Relaxed structures from a DFT study of an N vacancy near the interface of pseudomorphic Al0.25Ga0.75N on GaN(0001)

They can include metastable forms and reference structures, such as a clean host or a free molecule. Learned potentials proposed many of the starting structures, and made any amorphous part.

A periodic cell (Al20Ga140N159, net moment 1 μB), relaxed in HSE06:
319
Lattice="12.7344 0 0 0 11.0283 0 0 0 25.7721" pbc="T T T"
N 0 1.841 0.711
N 3.183 1.839 0.667
N 6.367 1.841 0.712
N 9.551 1.839 0.667
N 1.59 4.595 0.71
N 4.777 4.595 0.712
N 7.957 4.595 0.713
N 11.145 4.595 0.711
N 0 7.354 0.666
N 3.183 7.356 0.711
N 6.367 7.353 0.668
N 9.551 7.355 0.712
N 1.593 10.109 0.711
N 4.773 10.109 0.711
N 7.961 10.109 0.712
N 11.141 10.109 0.71
Ga 1.596 0.923 1.334
Ga 4.77 0.923 1.334
Ga 7.963 0.923 1.334
Ga 11.137 0.922 1.334
Ga 0 3.677 1.347
Ga 3.183 3.672 1.334
Ga 6.367 3.677 1.348
Ga 9.551 3.671 1.334
Ga 1.587 6.437 1.333
Ga 4.779 6.437 1.335
Ga 7.954 6.437 1.335
Ga 11.147 6.437 1.333
Ga -0.001 9.186 1.334
Ga 3.183 9.191 1.348
Ga 6.366 9.186 1.335
Ga 9.55 9.191 1.347
N 1.591 0.919 3.293
N 4.771 0.92 3.293
N 7.958 0.92 3.293
N 11.138 0.919 3.292
N 3.181 3.673 3.293
N 6.364 3.676 3.301
N 9.548 3.674 3.293
N 12.732 3.676 3.3
N 1.588 6.433 3.292
N 4.775 6.433 3.293
N 7.954 6.434 3.294
N 11.142 6.434 3.292
N 3.181 9.189 3.301
N 6.364 9.188 3.293
N 9.548 9.19 3.3
N 12.732 9.187 3.292
Ga 3.181 1.837 3.932
Ga 6.364 1.837 3.93
Ga 9.547 1.837 3.932
Ga 12.731 1.836 3.929
Ga 1.59 4.595 3.928
Ga 4.772 4.595 3.93
Ga 7.957 4.595 3.93
Ga 11.139 4.595 3.928
Ga 3.181 7.35 3.929
Ga 6.364 7.352 3.933
Ga 9.548 7.35 3.929
Ga 12.732 7.351 3.931
Ga 1.588 10.109 3.929
Ga 4.774 10.109 3.929
Ga 7.955 10.109 3.929
Ga 11.14 10.109 3.928
N 3.179 1.836 5.889
N 6.362 1.836 5.888
N 9.544 1.836 5.888
N 12.729 1.836 5.886
N 1.588 4.593 5.886
N 4.771 4.593 5.888
N 7.954 4.593 5.888
N 11.137 4.593 5.886
N 3.179 7.349 5.887
N 9.546 7.349 5.886
N 12.73 7.348 5.887
N 6.362 7.35 5.89
N 1.587 10.106 5.887
N 4.771 10.108 5.887
N 7.953 10.107 5.887
N 11.137 10.106 5.885
Ga 1.586 0.916 6.521
Ga 4.77 0.917 6.523
Ga 7.952 0.917 6.523
Ga 11.136 0.916 6.52
Ga 3.179 3.674 6.523
Ga 6.362 3.674 6.525
Ga 9.546 3.674 6.522
Ga 12.73 3.675 6.521
Ga 1.588 6.43 6.523
Ga 4.77 6.43 6.525
Ga 7.954 6.431 6.523
Ga 11.137 6.43 6.522
Ga 3.18 9.187 6.521
Ga 6.362 9.189 6.524
Ga 9.545 9.188 6.522
Ga 12.728 9.187 6.52
N 1.583 0.914 8.479
N 4.767 0.915 8.48
N 7.949 0.916 8.48
N 11.132 0.914 8.475
N 3.177 3.672 8.481
N 6.359 3.672 8.486
N 9.544 3.673 8.478
N 12.729 3.675 8.479
N 1.586 6.427 8.48
N 4.769 6.428 8.483
N 7.952 6.43 8.48
N 11.135 6.429 8.478
N 3.179 9.185 8.48
N 6.358 9.188 8.481
N 9.542 9.186 8.48
N 12.725 9.183 8.475
Ga 3.175 1.834 9.111
Ga 6.358 1.833 9.12
Ga 9.541 1.835 9.112
Ga 12.722 1.835 9.107
Ga 1.588 4.591 9.119
Ga 4.766 4.591 9.121
Ga 7.954 4.593 9.117
Ga 11.134 4.592 9.115
Ga 3.177 7.346 9.118
Ga 6.36 7.35 9.116
Ga 9.544 7.347 9.116
Ga 12.728 7.345 9.113
Ga 1.583 10.1 9.107
Ga 4.769 10.107 9.118
Ga 7.95 10.106 9.117
Ga 11.136 10.105 9.112
N 3.169 1.83 11.07
N 6.352 1.831 11.081
N 9.538 1.835 11.065
N 12.715 1.834 11.061
N 1.592 4.587 11.08
N 4.761 4.589 11.082
N 7.954 4.595 11.074
N 11.133 4.591 11.072
N 3.176 7.343 11.076
N 9.544 7.345 11.073
N 12.729 7.34 11.068
N 6.359 7.351 11.071
N 1.579 10.094 11.062
N 4.767 10.112 11.079
N 7.946 10.107 11.074
N 11.136 10.104 11.069
Ga 1.567 0.904 11.678
Ga 4.757 0.919 11.718
Ga 7.95 0.916 11.712
Ga 11.126 0.913 11.705
Ga 3.176 3.66 11.72
Ga 6.362 3.674 11.702
Ga 9.544 3.67 11.712
Ga 12.727 3.671 11.7
Ga 1.585 6.425 11.718
Ga 4.77 6.431 11.715
Ga 7.949 6.433 11.714
Ga 11.137 6.428 11.712
Ga 3.175 9.184 11.701
Ga 6.356 9.188 11.717
Ga 9.541 9.186 11.699
Ga 12.723 9.176 11.707
N 1.575 0.907 13.632
N -0.001 3.671 13.647
N 6.366 3.678 13.647
N 3.178 9.187 13.648
N 9.538 9.187 13.647
N 4.714 0.948 13.702
N 7.975 0.936 13.67
N 11.094 0.927 13.664
N 3.181 3.607 13.706
N 9.547 3.639 13.672
N 1.563 6.432 13.681
N 4.801 6.447 13.673
N 11.166 6.443 13.672
N 7.92 6.454 13.674
N 12.719 9.136 13.666
N 6.349 9.165 13.68
Al 3.113 1.794 14.246
Ga 6.362 1.848 14.295
Al 9.54 1.835 14.275
Ga 12.708 1.833 14.281
Ga 1.593 4.575 14.31
Ga 4.782 4.592 14.297
Ga 7.957 4.598 14.292
Ga 11.143 4.588 14.291
Al 12.732 7.335 14.278
Ga 3.182 7.351 14.294
Al 6.36 7.36 14.28
Ga 9.547 7.352 14.29
Ga 1.575 10.084 14.282
Ga 4.756 10.117 14.309
Ga 7.952 10.11 14.291
Ga 11.132 10.099 14.286
N 9.556 1.84 16.168
N 6.406 1.897 16.24
N 12.71 1.869 16.231
N 4.852 4.621 16.242
N 7.949 4.596 16.247
N 11.194 4.572 16.245
N 0.013 7.321 16.172
N 3.193 7.4 16.248
N 6.368 7.392 16.174
N 9.558 7.389 16.245
N 1.6 10.055 16.231
N 7.989 10.101 16.247
N 11.109 10.081 16.242
N 1.63 4.516 16.263
N 4.717 10.181 16.263
Ga 1.63 0.929 16.739
Ga 11.133 0.913 16.848
Al 0.025 3.662 16.844
Al 6.391 3.695 16.847
Ga 9.566 3.67 16.848
Ga 7.952 6.456 16.849
Al 3.179 9.211 16.845
Al 9.547 9.19 16.845
Ga 12.727 9.159 16.848
Ga 7.977 0.928 16.852
Ga 4.738 1.073 16.869
Ga 3.306 3.588 16.875
Ga 1.612 6.411 16.851
Ga 11.155 6.428 16.85
Ga 4.794 6.463 16.854
Ga 6.351 9.229 16.853
N 1.647 0.95 18.746
N 0.009 3.679 18.735
N 6.378 3.686 18.74
N 3.188 9.195 18.735
N 9.552 9.194 18.738
N 4.753 0.948 18.827
N 7.999 0.944 18.809
N 11.117 0.938 18.804
N 9.559 3.642 18.805
N 3.197 3.651 18.833
N 1.567 6.453 18.804
N 4.815 6.463 18.811
N 7.93 6.461 18.807
N 11.179 6.454 18.807
N 0.002 9.154 18.804
N 6.368 9.165 18.807
Ga 0.018 1.844 19.386
Al 3.189 1.845 19.408
Al 9.56 1.842 19.409
Ga 6.379 1.857 19.417
Ga 1.592 4.595 19.409
Ga 4.798 4.604 19.42
Ga 7.963 4.6 19.411
Ga 11.158 4.592 19.409
Al 0.006 7.354 19.406
Ga 3.188 7.367 19.41
Al 6.373 7.364 19.41
Ga 9.556 7.364 19.41
Ga 1.603 10.12 19.386
Ga 4.77 10.114 19.408
Ga 7.969 10.112 19.412
Ga 11.139 10.107 19.409
N 3.184 1.84 21.299
N 9.557 1.842 21.299
N 0.005 7.355 21.297
N 6.372 7.359 21.3
N 0.009 1.876 21.352
N 6.373 1.882 21.374
N 1.563 4.58 21.369
N 4.815 4.583 21.375
N 7.933 4.582 21.369
N 11.18 4.579 21.367
N 3.187 7.394 21.368
N 9.556 7.393 21.369
N 1.627 10.099 21.352
N 4.746 10.095 21.369
N 7.995 10.095 21.37
N 11.113 10.093 21.367
Ga 1.602 0.926 21.969
Ga 4.771 0.928 21.969
Ga 7.972 0.928 21.973
Ga 11.143 0.927 21.965
Al 0.005 3.676 21.967
Ga 3.188 3.671 21.969
Al 6.374 3.682 21.977
Ga 9.556 3.671 21.971
Ga 1.588 6.44 21.971
Ga 4.787 6.445 21.973
Ga 7.955 6.443 21.972
Ga 11.155 6.44 21.97
Ga 0.006 9.186 21.964
Al 3.184 9.197 21.967
Ga 6.369 9.188 21.972
Al 9.554 9.194 21.973
N 1.628 0.941 23.927
N 4.743 0.942 23.928
N 7.996 0.941 23.93
N 11.112 0.942 23.924
N 3.186 3.639 23.927
N 9.553 3.639 23.928
N 0.002 3.676 23.863
N 6.37 3.68 23.869
N 1.56 6.455 23.928
N 4.811 6.457 23.93
N 7.927 6.456 23.929
N 11.179 6.455 23.927
N 0.003 9.153 23.924
N 3.183 9.194 23.863
N 6.369 9.154 23.93
N 9.553 9.193 23.866
Ga 0.002 1.845 24.529
Al 3.185 1.841 24.538
Ga 6.369 1.846 24.53
Al 9.554 1.84 24.538
Ga 1.589 4.594 24.528
Ga 4.781 4.596 24.53
Ga 7.958 4.596 24.531
Ga 11.15 4.594 24.528
Al 0.002 7.355 24.537
Ga 3.185 7.361 24.529
Al 6.369 7.355 24.54
Ga 9.553 7.359 24.53
Ga 1.597 10.109 24.529
Ga 4.771 10.11 24.528
Ga 7.965 10.109 24.53
Ga 11.141 10.109 24.527

A periodic cell (Al20Ga140N159, charge -1), relaxed in HSE06:
319
Lattice="12.7344 0 0 0 11.0283 0 0 0 25.7721" pbc="T T T"
N 0.003 1.842 0.709
N 3.186 1.84 0.664
N 6.37 1.842 0.712
N 9.555 1.84 0.666
N 1.592 4.596 0.707
N 4.78 4.597 0.711
N 7.961 4.597 0.714
N 11.148 4.596 0.709
N 0.002 7.355 0.664
N 3.186 7.357 0.71
N 6.37 7.354 0.669
N 9.553 7.356 0.711
N 1.595 10.11 0.709
N 4.775 10.11 0.709
N 7.963 10.11 0.712
N 11.143 10.11 0.707
Ga 1.599 0.924 1.329
Ga 4.772 0.924 1.33
Ga 7.966 0.924 1.331
Ga 11.14 0.923 1.33
Ga 0.003 3.678 1.343
Ga 3.185 3.672 1.329
Ga 6.369 3.678 1.345
Ga 9.554 3.672 1.332
Ga 1.589 6.438 1.328
Ga 4.781 6.438 1.332
Ga 7.956 6.438 1.334
Ga 11.15 6.438 1.33
Ga 0.002 9.187 1.33
Ga 3.185 9.192 1.344
Ga 6.368 9.187 1.332
Ga 9.553 9.192 1.344
N 1.59 0.918 3.289
N 4.77 0.919 3.289
N 7.957 0.919 3.291
N 11.137 0.918 3.289
N 3.181 3.673 3.289
N 6.364 3.675 3.299
N 9.547 3.673 3.291
N 12.731 3.675 3.297
N 1.587 6.433 3.288
N 4.774 6.433 3.291
N 7.953 6.433 3.293
N 11.141 6.433 3.289
N 3.18 9.188 3.298
N 6.364 9.187 3.291
N 9.546 9.188 3.298
N 12.731 9.186 3.289
Ga 3.18 1.837 3.93
Ga 6.363 1.836 3.928
Ga 9.546 1.837 3.93
Ga 12.73 1.835 3.926
Ga 1.59 4.594 3.925
Ga 4.771 4.594 3.929
Ga 7.955 4.594 3.93
Ga 11.138 4.594 3.927
Ga 3.18 7.349 3.928
Ga 9.547 7.349 3.928
Ga 12.731 7.349 3.929
Ga 6.363 7.351 3.934
Ga 1.587 10.107 3.926
Ga 4.773 10.108 3.927
Ga 7.954 10.108 3.928
Ga 11.139 10.107 3.925
N 3.175 1.833 5.884
N 6.357 1.834 5.885
N 9.539 1.834 5.885
N 12.724 1.833 5.882
N 1.585 4.591 5.881
N 4.767 4.59 5.886
N 7.949 4.591 5.887
N 11.132 4.591 5.882
N 3.176 7.345 5.884
N 6.358 7.348 5.889
N 9.541 7.347 5.885
N 12.726 7.344 5.883
N 1.583 10.102 5.882
N 4.768 10.105 5.883
N 7.948 10.105 5.885
N 11.132 10.103 5.88
Ga 1.582 0.913 6.519
Ga 4.766 0.914 6.523
Ga 7.946 0.914 6.526
Ga 11.13 0.913 6.517
Ga 3.175 3.672 6.524
Ga 6.357 3.671 6.529
Ga 9.541 3.672 6.524
Ga 12.726 3.674 6.519
Ga 1.584 6.426 6.525
Ga 4.766 6.426 6.529
Ga 7.949 6.428 6.527
Ga 11.133 6.428 6.524
Ga 3.177 9.183 6.521
Ga 6.356 9.186 6.527
Ga 9.54 9.185 6.523
Ga 12.723 9.182 6.517
N 1.574 0.908 8.471
N 4.76 0.911 8.475
N 7.938 0.912 8.48
N 11.121 0.908 8.467
N 3.171 3.668 8.476
N 6.351 3.668 8.487
N 9.536 3.67 8.476
N 12.723 3.674 8.472
N 1.581 6.422 8.478
N 4.763 6.422 8.484
N 7.944 6.427 8.48
N 11.128 6.425 8.476
N 3.176 9.178 8.474
N 6.35 9.184 8.481
N 9.533 9.182 8.478
N 12.716 9.175 8.467
Ga 3.168 1.829 9.113
Ga 6.346 1.828 9.13
Ga 9.532 1.83 9.114
Ga 12.71 1.832 9.099
Ga 1.584 4.584 9.126
Ga 4.757 4.585 9.132
Ga 7.945 4.589 9.123
Ga 11.128 4.587 9.119
Ga 3.171 7.341 9.124
Ga 6.352 7.346 9.124
Ga 9.537 7.343 9.121
Ga 12.723 7.338 9.117
Ga 1.575 10.09 9.1
Ga 4.761 10.106 9.126
Ga 7.941 10.102 9.123
Ga 11.128 10.1 9.113
N 12.694 1.833 11.04
N 1.569 10.074 11.042
N 3.154 1.821 11.059
N 6.335 1.825 11.085
N 9.523 1.83 11.062
N 1.589 4.577 11.081
N 4.748 4.58 11.088
N 7.944 4.591 11.076
N 11.125 4.585 11.071
N 3.169 7.336 11.076
N 6.349 7.349 11.075
N 9.535 7.34 11.074
N 12.723 7.328 11.066
N 4.756 10.112 11.081
N 7.935 10.102 11.075
N 11.126 10.096 11.064
Ga 1.545 0.89 11.653
Ga 4.732 0.92 11.747
Ga 7.935 0.913 11.72
Ga 11.114 0.908 11.705
Ga 3.166 3.639 11.75
Ga 6.351 3.668 11.714
Ga 9.535 3.665 11.718
Ga 12.722 3.664 11.704
Ga 1.58 6.413 11.729
Ga 4.761 6.423 11.726
Ga 7.939 6.43 11.723
Ga 11.129 6.421 11.718
Ga 3.167 9.18 11.707
Ga 6.341 9.188 11.73
Ga 9.531 9.182 11.705
Ga 12.714 9.166 11.708
N 1.517 0.872 13.565
N 12.731 3.665 13.646
N 3.172 9.183 13.648
N 9.526 9.181 13.648
N 7.959 0.933 13.671
N 11.07 0.917 13.655
N 4.682 0.955 13.718
N 3.174 3.575 13.723
N 9.54 3.635 13.674
N 6.36 3.676 13.652
N 1.562 6.418 13.689
N 4.795 6.442 13.677
N 11.158 6.434 13.673
N 7.912 6.454 13.679
N 12.702 9.115 13.659
N 6.334 9.169 13.687
Al 3.021 1.738 14.334
Ga 6.34 1.843 14.311
Al 9.527 1.83 14.28
Ga 12.692 1.821 14.274
Ga 1.603 4.551 14.335
Ga 4.769 4.581 14.314
Ga 7.949 4.595 14.301
Ga 11.143 4.578 14.297
Ga 3.177 7.35 14.304
Ga 9.542 7.348 14.296
Al 12.729 7.32 14.285
Al 6.35 7.364 14.29
Ga 1.558 10.073 14.277
Ga 4.738 10.136 14.336
Ga 7.941 10.109 14.299
Ga 11.124 10.092 14.287
N 9.563 1.839 16.171
N 6.454 1.912 16.244
N 12.68 1.868 16.219
N 11.206 4.57 16.249
N 4.89 4.661 16.247
N 0.018 7.302 16.176
N 6.376 7.419 16.182
N 9.564 7.39 16.25
N 1.581 10.023 16.22
N 11.107 10.073 16.241
N 1.669 4.488 16.284
N 7.968 4.608 16.254
N 3.199 7.408 16.255
N 7.993 10.105 16.253
N 4.709 10.229 16.285
Ga 1.69 0.96 16.584
Ga 11.14 0.91 16.845
Al 0.047 3.649 16.84
Al 6.407 3.706 16.85
Ga 9.579 3.667 16.847
Ga 12.729 9.149 16.844
Al 3.176 9.232 16.842
Al 9.548 9.191 16.847
Ga 7.988 0.933 16.856
Ga 4.727 1.208 16.911
Ga 3.413 3.518 16.916
Ga 1.63 6.389 16.851
Ga 11.161 6.422 16.852
Ga 4.803 6.481 16.858
Ga 7.953 6.468 16.851
Ga 6.337 9.261 16.857
N 1.678 0.966 18.698
N 0.021 3.684 18.736
N 3.198 9.202 18.738
N 9.559 9.197 18.742
N 8.016 0.949 18.818
N 11.13 0.939 18.806
N 9.57 3.646 18.809
N 6.391 3.694 18.751
N 1.574 6.461 18.809
N 4.826 6.476 18.82
N 7.939 6.467 18.813
N 11.187 6.456 18.812
N 0.009 9.159 18.805
N 6.379 9.172 18.815
N 4.784 0.947 18.877
N 3.211 3.679 18.883
Ga 0.051 1.839 19.355
Al 9.577 1.845 19.409
Al 3.206 1.856 19.399
Ga 6.397 1.863 19.428
Ga 1.604 4.603 19.409
Ga 4.81 4.618 19.43
Ga 7.975 4.604 19.41
Ga 11.173 4.591 19.405
Al 0.016 7.36 19.402
Ga 3.193 7.376 19.406
Al 6.381 7.373 19.411
Ga 9.565 7.368 19.409
Ga 1.614 10.148 19.354
Ga 4.78 10.122 19.409
Ga 7.977 10.119 19.412
Ga 11.149 10.111 19.403
N 3.191 1.845 21.304
N 9.568 1.847 21.303
N 0.021 1.878 21.341
N 0.012 7.36 21.297
N 6.382 7.364 21.306
N 1.634 10.107 21.341
N 6.389 1.89 21.39
N 1.567 4.588 21.379
N 4.83 4.593 21.392
N 7.944 4.587 21.375
N 11.189 4.582 21.369
N 3.193 7.399 21.372
N 9.564 7.397 21.372
N 4.754 10.095 21.38
N 8.004 10.1 21.376
N 11.12 10.097 21.367
Ga 1.611 0.93 21.96
Ga 4.779 0.932 21.96
Ga 7.984 0.932 21.974
Ga 11.158 0.932 21.954
Al 0.014 3.676 21.959
Ga 3.195 3.677 21.958
Al 6.385 3.689 21.982
Ga 9.566 3.675 21.968
Ga 1.595 6.445 21.967
Ga 7.964 6.447 21.97
Ga 11.164 6.443 21.965
Ga 4.794 6.453 21.973
Ga 0.017 9.194 21.952
Al 3.188 9.203 21.96
Ga 6.377 9.193 21.972
Al 9.563 9.198 21.97
N 1.632 0.943 23.925
N 4.75 0.945 23.928
N 8.004 0.943 23.934
N 11.118 0.944 23.921
N 3.192 3.643 23.927
N 9.559 3.642 23.93
N 0.007 3.677 23.861
N 6.378 3.684 23.877
N 1.564 6.459 23.93
N 4.816 6.463 23.934
N 7.932 6.459 23.932
N 11.185 6.457 23.928
N 0.009 9.156 23.92
N 3.186 9.198 23.862
N 6.375 9.157 23.934
N 9.559 9.195 23.867
Ga 0.008 1.846 24.524
Al 3.191 1.843 24.531
Ga 6.374 1.847 24.526
Al 9.561 1.842 24.535
Ga 1.595 4.596 24.52
Ga 4.785 4.599 24.525
Ga 7.965 4.599 24.53
Ga 11.156 4.596 24.523
Al 0.007 7.359 24.532
Ga 3.188 7.365 24.525
Al 6.374 7.359 24.54
Ga 9.559 7.362 24.526
Ga 1.601 10.113 24.523
Ga 4.775 10.113 24.522
Ga 7.971 10.112 24.528
Ga 11.148 10.113 24.52

A periodic cell (Al20Ga140N159, charge -2, net moment 1 μB), relaxed in HSE06:
319
Lattice="12.7344 0 0 0 11.0283 0 0 0 25.7721" pbc="T T T"
N 0.002 1.842 0.705
N 3.185 1.84 0.658
N 6.37 1.842 0.707
N 9.555 1.84 0.661
N 1.592 4.596 0.703
N 4.779 4.597 0.707
N 7.961 4.597 0.71
N 11.148 4.596 0.705
N 0.002 7.355 0.658
N 3.185 7.357 0.706
N 6.37 7.354 0.664
N 9.553 7.356 0.707
N 1.595 10.11 0.704
N 4.775 10.11 0.705
N 7.963 10.11 0.708
N 11.143 10.11 0.702
Ga 1.599 0.924 1.33
Ga 4.772 0.924 1.33
Ga 7.966 0.924 1.332
Ga 11.14 0.923 1.331
Ga 0.003 3.678 1.343
Ga 3.185 3.672 1.329
Ga 6.369 3.678 1.345
Ga 9.554 3.672 1.332
Ga 1.588 6.438 1.329
Ga 4.781 6.438 1.332
Ga 7.956 6.438 1.335
Ga 11.15 6.438 1.331
Ga 0.002 9.187 1.33
Ga 3.185 9.192 1.345
Ga 6.368 9.187 1.332
Ga 9.553 9.192 1.344
N 1.591 0.918 3.287
N 4.77 0.919 3.287
N 7.957 0.919 3.288
N 11.137 0.918 3.287
N 3.181 3.672 3.287
N 6.364 3.675 3.297
N 9.547 3.673 3.289
N 12.731 3.675 3.295
N 1.587 6.433 3.286
N 4.774 6.433 3.289
N 7.954 6.433 3.291
N 11.141 6.433 3.287
N 3.181 9.188 3.296
N 6.364 9.187 3.289
N 9.547 9.188 3.296
N 12.731 9.186 3.287
Ga 3.18 1.837 3.931
Ga 6.363 1.836 3.93
Ga 9.546 1.836 3.932
Ga 12.731 1.835 3.927
Ga 1.59 4.594 3.927
Ga 4.771 4.594 3.93
Ga 7.955 4.594 3.932
Ga 11.138 4.594 3.928
Ga 3.18 7.348 3.929
Ga 9.547 7.349 3.93
Ga 12.731 7.349 3.93
Ga 6.363 7.351 3.935
Ga 1.587 10.107 3.928
Ga 4.773 10.108 3.929
Ga 7.954 10.108 3.93
Ga 11.139 10.107 3.927
N 3.174 1.833 5.886
N 6.356 1.834 5.886
N 9.538 1.834 5.886
N 12.724 1.833 5.883
N 1.585 4.591 5.883
N 4.766 4.59 5.887
N 7.948 4.591 5.888
N 11.132 4.591 5.884
N 3.175 7.345 5.886
N 6.357 7.348 5.89
N 9.541 7.347 5.886
N 12.726 7.344 5.885
N 1.582 10.103 5.884
N 4.767 10.105 5.884
N 7.948 10.105 5.887
N 11.132 10.103 5.882
Ga 1.581 0.913 6.522
Ga 4.766 0.914 6.526
Ga 7.946 0.914 6.528
Ga 11.13 0.913 6.519
Ga 3.174 3.672 6.526
Ga 6.356 3.671 6.531
Ga 9.54 3.672 6.526
Ga 12.726 3.674 6.521
Ga 1.584 6.426 6.527
Ga 4.766 6.426 6.531
Ga 7.949 6.428 6.529
Ga 11.132 6.428 6.525
Ga 3.177 9.183 6.523
Ga 6.356 9.186 6.529
Ga 9.539 9.185 6.525
Ga 12.723 9.182 6.52
N 1.575 0.908 8.476
N 4.76 0.911 8.48
N 7.938 0.912 8.484
N 11.121 0.908 8.471
N 3.171 3.667 8.48
N 6.352 3.667 8.492
N 9.536 3.67 8.481
N 12.723 3.674 8.477
N 1.582 6.421 8.482
N 4.763 6.422 8.488
N 7.944 6.426 8.485
N 11.128 6.424 8.481
N 3.176 9.178 8.479
N 6.35 9.184 8.485
N 9.533 9.182 8.483
N 12.716 9.175 8.472
Ga 3.168 1.829 9.115
Ga 6.346 1.828 9.132
Ga 9.532 1.83 9.116
Ga 12.711 1.832 9.101
Ga 1.584 4.584 9.128
Ga 4.757 4.585 9.134
Ga 7.945 4.589 9.125
Ga 11.128 4.587 9.121
Ga 3.171 7.341 9.126
Ga 6.352 7.346 9.126
Ga 9.537 7.343 9.123
Ga 12.723 7.338 9.118
Ga 1.576 10.09 9.102
Ga 4.761 10.106 9.128
Ga 7.941 10.102 9.124
Ga 11.128 10.1 9.114
N 12.693 1.833 11.046
N 1.568 10.074 11.047
N 3.153 1.821 11.064
N 6.333 1.824 11.091
N 9.522 1.83 11.068
N 1.588 4.577 11.087
N 4.747 4.58 11.094
N 7.944 4.591 11.082
N 11.124 4.585 11.077
N 3.168 7.337 11.082
N 6.348 7.349 11.08
N 9.535 7.34 11.079
N 12.722 7.328 11.071
N 4.756 10.113 11.087
N 7.934 10.102 11.081
N 11.126 10.096 11.069
Ga 1.544 0.89 11.654
Ga 4.731 0.92 11.749
Ga 7.934 0.913 11.721
Ga 11.114 0.908 11.706
Ga 6.35 3.668 11.715
Ga 9.534 3.665 11.719
Ga 12.721 3.664 11.705
Ga 1.58 6.413 11.731
Ga 4.76 6.423 11.727
Ga 7.939 6.43 11.724
Ga 11.129 6.421 11.719
Ga 3.166 9.18 11.708
Ga 6.341 9.188 11.731
Ga 9.53 9.182 11.705
Ga 12.714 9.166 11.708
Ga 3.165 3.638 11.752
N 1.516 0.872 13.568
N 7.96 0.933 13.675
N 11.07 0.917 13.659
N 4.681 0.956 13.725
N 3.174 3.574 13.729
N 9.54 3.635 13.679
N 6.361 3.675 13.656
N 12.731 3.665 13.65
N 1.562 6.418 13.693
N 4.795 6.442 13.681
N 11.159 6.434 13.678
N 7.912 6.454 13.684
N 12.702 9.114 13.663
N 3.172 9.183 13.652
N 6.334 9.17 13.692
N 9.527 9.181 13.652
Al 3.02 1.738 14.337
Ga 6.34 1.844 14.311
Al 9.527 1.829 14.281
Ga 12.692 1.821 14.274
Ga 1.603 4.552 14.335
Ga 4.769 4.581 14.314
Ga 7.949 4.595 14.3
Ga 11.143 4.578 14.297
Ga 3.178 7.35 14.303
Ga 9.543 7.348 14.296
Al 12.729 7.32 14.285
Al 6.35 7.364 14.29
Ga 1.557 10.073 14.276
Ga 4.738 10.136 14.336
Ga 7.941 10.11 14.299
Ga 11.124 10.092 14.287
N 9.564 1.839 16.172
N 6.457 1.913 16.246
N 12.678 1.868 16.221
N 4.891 4.662 16.248
N 0.018 7.302 16.177
N 6.376 7.42 16.183
N 1.581 10.023 16.222
N 11.107 10.073 16.242
N 1.669 4.488 16.286
N 7.968 4.609 16.255
N 11.207 4.57 16.251
N 3.199 7.408 16.256
N 9.564 7.39 16.251
N 7.993 10.105 16.254
N 4.709 10.229 16.287
Ga 1.691 0.963 16.582
Ga 11.14 0.91 16.844
Al 0.047 3.649 16.839
Al 6.408 3.706 16.849
Ga 9.579 3.668 16.846
Ga 1.63 6.389 16.849
Ga 7.953 6.468 16.85
Ga 12.729 9.15 16.843
Al 3.176 9.232 16.84
Al 9.548 9.19 16.845
Ga 7.989 0.933 16.855
Ga 4.728 1.209 16.907
Ga 3.414 3.517 16.912
Ga 11.161 6.423 16.85
Ga 4.803 6.481 16.857
Ga 6.337 9.262 16.855
N 1.678 0.966 18.697
N 0.021 3.684 18.734
N 6.392 3.694 18.749
N 3.198 9.202 18.736
N 9.559 9.197 18.74
N 8.017 0.949 18.817
N 11.131 0.939 18.805
N 9.571 3.645 18.808
N 1.574 6.461 18.807
N 4.826 6.476 18.819
N 7.939 6.467 18.811
N 11.187 6.456 18.81
N 0.009 9.158 18.804
N 6.379 9.172 18.813
N 4.784 0.948 18.874
N 3.211 3.678 18.879
Ga 0.051 1.839 19.353
Al 9.577 1.845 19.407
Al 3.206 1.855 19.396
Ga 6.398 1.863 19.426
Ga 1.605 4.603 19.405
Ga 4.81 4.618 19.427
Ga 7.976 4.605 19.408
Ga 11.173 4.591 19.403
Al 0.017 7.36 19.4
Ga 3.193 7.377 19.404
Al 6.382 7.373 19.409
Ga 9.566 7.368 19.407
Ga 1.614 10.148 19.352
Ga 4.78 10.122 19.407
Ga 7.977 10.119 19.41
Ga 11.15 10.111 19.401
N 3.191 1.844 21.299
N 9.568 1.847 21.299
N 0.021 1.879 21.337
N 0.012 7.36 21.293
N 6.382 7.364 21.302
N 1.634 10.107 21.336
N 6.39 1.89 21.386
N 1.567 4.588 21.374
N 4.83 4.593 21.387
N 7.945 4.588 21.371
N 11.189 4.582 21.365
N 3.193 7.399 21.368
N 9.564 7.397 21.368
N 4.754 10.095 21.375
N 8.004 10.1 21.372
N 11.12 10.097 21.364
Ga 1.611 0.93 21.958
Ga 4.779 0.932 21.958
Ga 7.984 0.932 21.972
Ga 11.158 0.932 21.953
Al 0.014 3.676 21.957
Ga 3.195 3.676 21.956
Al 6.385 3.689 21.979
Ga 9.566 3.675 21.967
Ga 1.595 6.445 21.965
Ga 7.964 6.448 21.969
Ga 11.164 6.444 21.963
Ga 4.794 6.453 21.971
Ga 0.017 9.193 21.95
Al 3.188 9.203 21.957
Ga 6.377 9.193 21.97
Al 9.563 9.198 21.968
N 1.633 0.943 23.92
N 4.75 0.945 23.923
N 8.004 0.944 23.929
N 11.119 0.945 23.916
N 3.192 3.642 23.922
N 9.56 3.642 23.925
N 0.007 3.677 23.855
N 6.378 3.684 23.871
N 1.564 6.459 23.925
N 4.817 6.463 23.929
N 7.932 6.459 23.927
N 11.185 6.457 23.922
N 0.009 9.156 23.915
N 3.187 9.198 23.856
N 6.375 9.157 23.928
N 9.559 9.195 23.862
Ga 0.008 1.847 24.523
Al 3.191 1.843 24.529
Ga 6.375 1.848 24.525
Al 9.561 1.842 24.533
Ga 1.595 4.596 24.519
Ga 4.786 4.599 24.524
Ga 7.965 4.599 24.53
Ga 11.157 4.596 24.523
Al 0.007 7.359 24.53
Ga 3.189 7.365 24.524
Al 6.374 7.359 24.538
Ga 9.559 7.362 24.526
Ga 1.602 10.113 24.523
Ga 4.775 10.113 24.521
Ga 7.971 10.111 24.528
Ga 11.148 10.112 24.519
